Relaxed crystal structures

CaAu4Cd2 (I4/mmm), relaxed in r2SCAN:
{"group": "I4/mmm", "cell": {"a": 7.161, "c": 5.553}, "sites": [["Ca", "2a", 0, 0, 0], ["Au", "8h", 0.3034, 0.3034, 0], ["Cd", "4d", 0, 0.5, 0.25]]}

MgCd3 (P63/mmc), relaxed in LDA:
{"group": "P6_3/mmc", "cell": {"a": 6.15, "c": 4.765}, "sites": [["Mg", "2c", "1/3", "2/3", 0.25], ["Cd", "6h", 0.8332, 0.6664, 0.25]]}
